Relaxed structures: R3m MoS2(0001) on C2/m BaBiO3(20-1)

8 cells of MoS2(0001) on 2 of BaBiO3(20-1), with [1-210] along [1-12]; the film is strained by −3.0% and −3.5% in the plane and +2.0% along its normal. The learned potential PET-MAD placed the film on the substrate, for up to three pairs of terminations. DFT then relaxed up to 6 Å on each side of the interface, with the rest of the substrate held and the rest of the film rigid, and the same atoms of each slab alone.

The interface (20 Ba, 20 Bi, 32 Mo, 60 O and 64 S atoms), relaxed in r2SCAN+rVV10:
196
Lattice="-3.0665 5.3369 0 -9.1996 -5.3369 0 0 0 64" pbc="T T F"
Bi -6.097 -3.354 7.47
O -7.879 -4.111 8.132
O -4.816 0.879 8.356
Ba -9.761 -1.728 8.52
O -8.077 0.564 8.546
Ba -2.958 -1.122 8.603
O -1.646 1.185 8.788
O -3.185 3.899 8.783
O -5.896 -1.839 8.86
Bi -9.231 -4.975 9.741
Bi -6.179 0.285 9.687
O -6.241 2.253 10.524
O -8.963 -3.114 10.688
Ba -3.22 2.105 10.823
O -10.652 -0.358 10.872
O -4.577 -0.279 11.038
Ba -6.101 -3.314 11.087
O -7.437 -0.434 11.169
O -1.374 -0.366 11.237
Bi -9.197 -1.545 12.266
Bi -3.065 -1.482 12.252
O -7.62 -2.737 13.367
O -7.713 2.6 13.367
O -4.554 2.6 13.367
O -1.579 2.6 13.367
Ba -9.2 -5.053 13.486
Ba -6.133 0.284 13.486
O -9.2 0.06 13.931
O -3.067 0.06 13.931
Bi -6.133 -3.321 14.77
Bi -3.067 2.016 14.77
O -6.133 -1.366 15.609
O -3.067 3.971 15.609
Ba -9.2 -1.59 16.054
Ba -3.066 -1.59 16.054
O -7.62 -3.905 16.172
O -7.713 1.432 16.172
O -4.554 1.432 16.172
O -1.58 1.432 16.172
Bi -9.2 -5.134 17.282
Bi -6.133 0.203 17.282
O -10.687 -1.026 18.391
O -7.713 -1.026 18.391
O -4.554 -1.026 18.391
O -4.646 4.311 18.391
Ba -6.133 -3.341 18.51
Ba -3.067 1.995 18.51
O -9.2 -3.566 18.955
O -6.133 1.771 18.955
Bi -9.2 -1.61 19.794
Bi -3.067 -1.61 19.794
O -9.2 0.346 20.633
O -3.067 0.346 20.633
Ba -9.2 -5.215 21.078
Ba -6.133 0.121 21.078
O -10.687 -2.194 21.197
O -7.713 -2.194 21.197
O -4.554 -2.194 21.197
O -4.646 3.143 21.197
Bi -6.133 -3.423 22.306
Bi -3.067 1.914 22.306
O -10.779 0.685 23.416
O -7.62 0.685 23.416
O -4.646 0.685 23.416
O -1.487 0.685 23.416
Ba -9.2 -1.63 23.534
Ba -3.067 -1.63 23.534
O -6.133 -1.854 23.979
O -3.067 3.483 23.979
Bi -9.2 -5.235 24.818
Bi -6.133 0.101 24.818
O -9.2 -3.28 25.657
O -6.133 2.057 25.657
Ba -6.133 -3.504 26.102
Ba -3.067 1.833 26.102
O -10.779 -0.483 26.221
O -7.62 -0.483 26.221
O -4.646 -0.482 26.221
O -1.487 -0.482 26.221
Bi -9.195 -1.737 27.345
Bi -3.07 -1.675 27.337
O -7.867 2.502 28.348
O -7.663 -2.967 28.445
Ba -6.161 0.151 28.438
O -1.638 2.478 28.37
O -4.621 2.487 28.626
Ba -12.143 0.034 28.752
O -3.225 -0.116 28.899
O -9.1 -0.159 29.055
Bi -3.023 1.772 29.848
Bi -6.103 -3.497 29.851
O -6.333 -1.387 30.566
O -2.967 3.584 30.798
O -1.426 0.972 30.854
O -7.276 1.583 30.959
Ba -9.339 -2.064 31.052
O -7.495 -4.061 31.179
Ba -5.552 3.873 31.154
O -4.422 0.955 31.371
Bi -6.194 0.122 31.978
S -9.224 -3.556 34.629
S -6.152 -3.557 34.618
S -10.754 -0.893 34.627
S -1.556 -0.888 34.642
S -3.084 1.782 34.627
S -7.713 -0.905 34.658
S -4.597 -0.894 34.654
S -6.146 1.811 34.665
Mo -7.683 -4.447 36.215
Mo -9.232 -1.786 36.241
Mo -6.153 -1.784 36.225
Mo -7.691 0.891 36.226
Mo -4.612 0.893 36.231
Mo -1.556 0.892 36.225
Mo -3.085 3.555 36.225
Mo -3.08 -1.77 36.26
S -9.216 -3.564 37.818
S -6.156 -3.559 37.815
S -10.758 -0.882 37.818
S -7.689 -0.89 37.819
S -4.628 -0.884 37.829
S -1.542 -0.88 37.829
S -6.154 1.775 37.828
S -3.083 1.783 37.821
S -7.686 -2.662 40.948
S -4.619 -2.662 40.948
S -9.219 0.006 40.948
S -6.153 0.006 40.948
S -3.086 0.006 40.948
S -0.019 0.006 40.948
S -4.619 2.675 40.948
S -1.553 2.675 40.948
Mo -9.22 -3.553 42.535
Mo -6.153 -3.553 42.535
Mo -10.753 -0.885 42.535
Mo -7.687 -0.885 42.535
Mo -4.62 -0.885 42.535
Mo -1.554 -0.885 42.535
Mo -6.153 1.784 42.535
Mo -3.087 1.784 42.535
S -7.688 -2.663 44.121
S -4.621 -2.663 44.121
S -9.221 0.005 44.121
S -6.155 0.005 44.121
S -3.088 0.005 44.121
S -0.022 0.005 44.121
S -4.621 2.674 44.121
S -1.555 2.674 44.121
S -7.686 -4.441 47.274
S -9.219 -1.773 47.274
S -6.153 -1.773 47.274
S -3.086 -1.773 47.274
S -7.686 0.896 47.274
S -4.619 0.896 47.274
S -1.553 0.896 47.274
S -3.086 3.564 47.274
Mo -7.687 -2.664 48.861
Mo -4.62 -2.664 48.861
Mo -9.22 0.005 48.861
Mo -6.153 0.005 48.861
Mo -3.087 0.005 48.861
Mo -0.02 0.005 48.861
Mo -4.62 2.673 48.861
Mo -1.554 2.673 48.861
S -7.688 -4.442 50.447
S -9.221 -1.774 50.447
S -6.155 -1.774 50.447
S -3.088 -1.774 50.447
S -7.688 0.895 50.447
S -4.621 0.895 50.447
S -1.555 0.895 50.447
S -3.088 3.563 50.447
S -9.211 -3.545 53.481
S -6.145 -3.545 53.481
S -10.744 -0.877 53.481
S -7.678 -0.877 53.481
S -4.611 -0.877 53.481
S -1.545 -0.877 53.481
S -6.145 1.792 53.481
S -3.078 1.792 53.481
Mo -7.678 -4.434 55.068
Mo -9.211 -1.766 55.068
Mo -6.145 -1.766 55.068
Mo -3.078 -1.766 55.068
Mo -7.678 0.902 55.068
Mo -4.611 0.902 55.068
Mo -1.545 0.902 55.068
Mo -3.078 3.571 55.068
S -9.213 -3.545 56.656
S -6.146 -3.545 56.656
S -10.746 -0.877 56.656
S -7.679 -0.877 56.656
S -4.613 -0.877 56.656
S -1.546 -0.877 56.656
S -6.146 1.792 56.656
S -3.079 1.792 56.656

The strained slab of R3m MoS2(0001) alone (32 Mo and 64 S atoms), relaxed in r2SCAN+rVV10:
96
Lattice="-3.0665 5.3369 0 -9.1996 -5.3369 0 0 0 35.84" pbc="T T F"
S -9.21 -3.572 6.962
S -10.744 -0.903 6.963
S -7.677 -0.903 6.963
S -4.61 -0.903 6.962
S -9.211 1.765 6.962
S -6.143 1.765 6.963
S -3.078 1.766 6.962
S -4.61 4.433 6.962
Mo -9.211 -1.796 8.549
Mo -6.144 -1.795 8.549
Mo -10.744 0.873 8.549
Mo -7.678 0.873 8.549
Mo -4.611 0.873 8.549
Mo -1.545 0.873 8.549
Mo -6.145 3.541 8.549
Mo -3.078 3.541 8.549
S -9.211 -3.572 10.135
S -10.745 -0.903 10.135
S -7.677 -0.903 10.135
S -4.611 -0.904 10.135
S -9.211 1.766 10.135
S -6.144 1.765 10.135
S -3.077 1.765 10.135
S -4.611 4.434 10.136
S -7.678 -2.666 13.17
S -4.611 -2.666 13.17
S -9.211 0.003 13.17
S -6.144 0.003 13.17
S -3.078 0.003 13.17
S -0.011 0.003 13.17
S -4.611 2.671 13.17
S -1.544 2.671 13.17
Mo -9.212 -3.557 14.757
Mo -6.145 -3.557 14.757
Mo -10.745 -0.888 14.757
Mo -7.678 -0.888 14.757
Mo -4.612 -0.888 14.757
Mo -1.545 -0.888 14.757
Mo -6.145 1.78 14.757
Mo -3.079 1.78 14.757
S -7.68 -2.667 16.343
S -4.613 -2.667 16.343
S -9.213 0.002 16.343
S -6.146 0.002 16.343
S -3.08 0.002 16.343
S -0.013 0.002 16.343
S -4.613 2.67 16.343
S -1.546 2.67 16.343
S -7.678 -4.445 19.496
S -9.211 -1.776 19.496
S -6.144 -1.776 19.496
S -3.078 -1.776 19.496
S -7.678 0.892 19.496
S -4.611 0.892 19.496
S -1.544 0.892 19.496
S -3.078 3.561 19.496
Mo -7.678 -2.667 21.083
Mo -4.612 -2.667 21.083
Mo -9.212 0.001 21.083
Mo -6.145 0.001 21.083
Mo -3.079 0.001 21.083
Mo -0.012 0.001 21.083
Mo -4.612 2.67 21.083
Mo -1.545 2.67 21.083
S -7.68 -4.446 22.669
S -9.213 -1.777 22.669
S -6.146 -1.777 22.669
S -3.08 -1.777 22.669
S -7.68 0.891 22.669
S -4.613 0.891 22.669
S -1.546 0.891 22.669
S -3.08 3.56 22.669
S -9.203 -3.549 25.704
S -6.136 -3.549 25.704
S -10.736 -0.881 25.704
S -7.67 -0.88 25.704
S -4.603 -0.88 25.704
S -1.536 -0.88 25.704
S -6.136 1.788 25.704
S -3.07 1.788 25.704
Mo -7.669 -4.438 27.29
Mo -9.203 -1.77 27.29
Mo -6.136 -1.77 27.29
Mo -3.069 -1.77 27.29
Mo -7.669 0.899 27.29
Mo -4.603 0.899 27.29
Mo -1.536 0.899 27.29
Mo -3.07 3.567 27.29
S -9.204 -3.549 28.878
S -6.137 -3.549 28.878
S -10.737 -0.88 28.878
S -7.671 -0.88 28.878
S -4.604 -0.88 28.878
S -1.538 -0.88 28.878
S -6.137 1.788 28.878
S -3.071 1.788 28.878

The interface (20 Ba, 20 Bi, 32 Mo, 60 O and 64 S atoms), relaxed in r2SCAN+rVV10:
196
Lattice="-3.0665 5.3369 0 -9.1996 -5.3369 0 0 0 64" pbc="T T F"
Bi -6.243 0.306 7.406
O -6.876 2.169 7.883
Ba -2.601 2.144 8.499
O -9.094 -3.114 8.598
O -4.594 0.256 8.636
Ba -6.437 -3.468 8.703
O -1.592 -0.325 8.673
O -7.376 -0.624 8.938
O -10.558 -0.5 8.861
Bi -3.104 -1.393 9.526
Bi -9.133 -1.533 9.864
Ba -9.283 -5.152 10.776
O -4.816 -2.753 10.856
O -10.708 -2.662 10.916
O -4.525 2.722 10.866
O -7.795 -2.733 11.047
Ba -6.05 0.415 11.074
O -9.14 -0.017 11.387
O -3.101 0.107 11.373
Bi -3.064 2.042 12.245
Bi -6.154 -3.306 12.296
O -6.133 -1.366 13.094
O -3.067 3.971 13.094
Ba -9.2 -1.59 13.54
Ba -3.066 -1.59 13.54
O -7.62 -3.905 13.658
O -7.713 1.432 13.658
O -4.554 1.432 13.658
O -1.58 1.432 13.658
Bi -9.2 -5.134 14.768
Bi -6.133 0.203 14.768
O -10.687 -1.026 15.877
O -7.713 -1.026 15.877
O -4.554 -1.026 15.877
O -4.646 4.311 15.877
Ba -6.133 -3.341 15.995
Ba -3.067 1.995 15.995
O -9.2 -3.566 16.441
O -6.133 1.771 16.441
Bi -9.2 -1.61 17.28
Bi -3.067 -1.61 17.28
O -9.2 0.346 18.118
O -3.067 0.346 18.118
Ba -9.2 -5.215 18.564
Ba -6.133 0.121 18.564
O -10.687 -2.194 18.682
O -7.713 -2.194 18.682
O -4.554 -2.194 18.682
O -4.646 3.143 18.682
Bi -6.133 -3.423 19.792
Bi -3.067 1.914 19.792
O -10.779 0.685 20.901
O -7.62 0.685 20.901
O -4.646 0.685 20.901
O -1.487 0.685 20.901
Ba -9.2 -1.63 21.019
Ba -3.067 -1.63 21.019
O -6.133 -1.854 21.465
O -3.067 3.483 21.465
Bi -9.2 -5.235 22.304
Bi -6.133 0.101 22.304
O -9.2 -3.28 23.142
O -6.133 2.057 23.142
Ba -6.133 -3.504 23.588
Ba -3.067 1.833 23.588
O -10.779 -0.483 23.706
O -7.62 -0.483 23.706
O -4.646 -0.482 23.706
O -1.487 -0.482 23.706
Bi -9.2 -1.711 24.816
Bi -3.067 -1.711 24.816
O -7.62 -2.94 25.925
O -7.713 2.397 25.925
O -4.554 2.397 25.925
O -1.58 2.397 25.925
Ba -9.2 -5.256 26.044
Ba -6.133 0.081 26.044
O -9.2 -0.143 26.489
O -3.067 -0.143 26.489
Bi -6.132 -3.548 27.347
Bi -3.039 1.799 27.304
O -6.118 -1.602 28.191
O -3.11 3.85 28.207
Ba -6.205 3.404 28.465
O -1.384 1.232 28.553
O -7.668 -4.189 28.692
O -7.71 1.099 28.688
O -4.384 1.224 28.736
Ba -9.115 -1.689 28.811
Bi -0.044 0.031 29.732
Bi -6.101 -0.117 30.021
O -1.804 -0.898 30.579
O -10.9 -1.017 30.742
O -4.638 -1.771 30.827
O -7.616 -1.144 30.926
Ba -2.748 1.962 30.922
O -9.291 -3.746 31.025
Ba -6.601 -3.654 31.162
O -5.432 1.617 31.602
Bi -6.055 3.505 32.053
S -9.082 -5.251 34.699
S -10.618 -2.584 34.709
S -7.548 -2.586 34.696
S -4.495 -2.592 34.723
S -9.083 0.086 34.696
S -6.006 0.088 34.687
S -2.937 0.121 34.736
S -4.448 2.755 34.738
Mo -9.078 -3.474 36.292
Mo -6.021 -3.478 36.302
Mo -10.614 -0.802 36.293
Mo -7.539 -0.802 36.282
Mo -4.481 -0.797 36.294
Mo -1.407 -0.796 36.31
Mo -6.008 1.858 36.293
Mo -2.935 1.874 36.337
S -9.071 -5.244 37.892
S -10.594 -2.57 37.899
S -7.547 -2.575 37.88
S -4.479 -2.582 37.882
S -9.073 0.083 37.88
S -6.014 0.085 37.883
S -2.949 0.083 37.904
S -4.487 2.76 37.903
S -7.542 -4.352 41.025
S -9.076 -1.684 41.025
S -6.009 -1.684 41.025
S -2.943 -1.684 41.025
S -7.542 0.985 41.025
S -4.476 0.985 41.025
S -1.409 0.985 41.025
S -2.943 3.653 41.025
Mo -9.076 -5.243 42.612
Mo -10.61 -2.575 42.612
Mo -7.543 -2.575 42.612
Mo -4.477 -2.575 42.612
Mo -9.076 0.094 42.612
Mo -6.01 0.094 42.612
Mo -2.943 0.094 42.612
Mo -4.477 2.762 42.612
S -7.544 -4.353 44.198
S -9.078 -1.685 44.198
S -6.011 -1.685 44.198
S -2.945 -1.685 44.198
S -7.544 0.984 44.198
S -4.478 0.984 44.198
S -1.411 0.984 44.198
S -2.945 3.652 44.198
S -9.076 -3.463 47.351
S -6.009 -3.463 47.351
S -10.609 -0.794 47.351
S -7.542 -0.794 47.351
S -4.476 -0.794 47.351
S -1.409 -0.794 47.351
S -6.009 1.874 47.351
S -2.943 1.874 47.351
Mo -7.543 -4.354 48.938
Mo -9.076 -1.685 48.938
Mo -6.01 -1.685 48.938
Mo -2.943 -1.685 48.938
Mo -7.543 0.983 48.938
Mo -4.477 0.983 48.938
Mo -1.41 0.983 48.938
Mo -2.943 3.651 48.938
S -9.078 -3.464 50.524
S -6.011 -3.464 50.524
S -10.611 -0.795 50.524
S -7.544 -0.795 50.524
S -4.478 -0.795 50.524
S -1.411 -0.795 50.524
S -6.011 1.873 50.524
S -2.945 1.873 50.524
S -9.068 -5.235 53.559
S -10.601 -2.567 53.559
S -7.534 -2.567 53.559
S -4.468 -2.567 53.559
S -9.068 0.102 53.559
S -6.001 0.102 53.559
S -2.934 0.102 53.559
S -4.468 2.77 53.559
Mo -9.068 -3.456 55.145
Mo -6.001 -3.456 55.145
Mo -10.601 -0.788 55.145
Mo -7.534 -0.788 55.145
Mo -4.468 -0.788 55.145
Mo -1.401 -0.788 55.145
Mo -6.001 1.881 55.145
Mo -2.934 1.881 55.145
S -9.069 -5.235 56.733
S -10.602 -2.567 56.733
S -7.536 -2.567 56.733
S -4.469 -2.567 56.733
S -9.069 0.102 56.733
S -6.002 0.102 56.733
S -2.936 0.102 56.733
S -4.469 2.77 56.733

The slab of C2/m BaBiO3(20-1) alone (20 Ba, 20 Bi and 60 O atoms), relaxed in r2SCAN+rVV10:
100
Lattice="-3.0665 5.3369 0 -9.1996 -5.3369 0 0 0 38.4" pbc="T T F"
Bi -6.243 0.306 6.816
O -6.876 2.169 7.293
Ba -2.601 2.144 7.909
O -9.094 -3.114 8.008
O -4.594 0.256 8.046
Ba -6.437 -3.468 8.113
O -1.592 -0.325 8.083
O -7.376 -0.624 8.348
O -10.558 -0.5 8.271
Bi -3.104 -1.393 8.936
Bi -9.133 -1.533 9.274
Ba -9.283 -5.152 10.186
O -4.816 -2.753 10.266
O -10.708 -2.662 10.326
O -4.525 2.722 10.276
O -7.795 -2.733 10.457
Ba -6.05 0.415 10.483
O -9.14 -0.017 10.797
O -3.101 0.107 10.783
Bi -6.154 -3.306 11.706
Bi -3.064 2.042 11.654
O -6.133 -1.366 12.504
O -3.067 3.971 12.504
Ba -9.2 -1.59 12.95
Ba -3.066 -1.59 12.95
O -7.62 -3.905 13.068
O -7.713 1.432 13.068
O -4.554 1.432 13.068
O -1.58 1.432 13.068
Bi -9.2 -5.134 14.177
Bi -6.133 0.203 14.177
O -10.687 -1.026 15.287
O -7.713 -1.026 15.287
O -4.554 -1.026 15.287
O -4.646 4.311 15.287
Ba -6.133 -3.341 15.405
Ba -3.067 1.995 15.405
O -9.2 -3.566 15.851
O -6.133 1.771 15.851
Bi -9.2 -1.61 16.689
Bi -3.067 -1.61 16.689
O -9.2 0.346 17.528
O -3.067 0.346 17.528
Ba -9.2 -5.215 17.974
Ba -6.133 0.121 17.974
O -10.687 -2.194 18.092
O -7.713 -2.194 18.092
O -4.554 -2.194 18.092
O -4.646 3.143 18.092
Bi -6.133 -3.423 19.201
Bi -3.067 1.914 19.201
O -10.779 0.685 20.311
O -7.62 0.685 20.311
O -4.646 0.685 20.311
O -1.487 0.685 20.311
Ba -9.2 -1.63 20.429
Ba -3.067 -1.63 20.429
O -6.133 -1.854 20.875
O -3.067 3.483 20.875
Bi -9.2 -5.235 21.713
Bi -6.133 0.101 21.713
O -9.2 -3.28 22.552
O -6.133 2.057 22.552
Ba -6.133 -3.504 22.998
Ba -3.067 1.833 22.998
O -10.779 -0.483 23.116
O -7.62 -0.483 23.116
O -4.646 -0.482 23.116
O -1.487 -0.482 23.116
Bi -9.2 -1.711 24.226
Bi -3.067 -1.711 24.226
O -7.62 -2.94 25.335
O -7.713 2.397 25.335
O -4.554 2.397 25.335
O -1.58 2.397 25.335
Ba -9.2 -5.256 25.453
Ba -6.133 0.081 25.453
O -9.2 -0.143 25.899
O -3.067 -0.143 25.899
Bi -6.132 -3.548 26.749
Bi -3.051 1.794 26.701
O -6.098 -1.601 27.633
O -3.151 3.84 27.637
Ba -6.205 3.419 27.925
O -1.413 1.208 27.96
O -7.696 -4.195 28.059
O -7.743 1.115 28.143
O -4.402 1.226 28.133
Ba -9.127 -1.702 28.202
Bi -0.062 0.032 29.147
Bi -6.096 -0.125 29.448
O -10.899 -1.008 30.132
O -1.819 -0.878 30.077
O -4.604 -1.745 30.344
O -7.613 -1.174 30.301
Ba -2.779 1.97 30.273
O -9.29 -3.724 30.401
Ba -6.565 -3.653 30.457
O -5.398 1.676 31.096
Bi -6.032 3.533 31.587
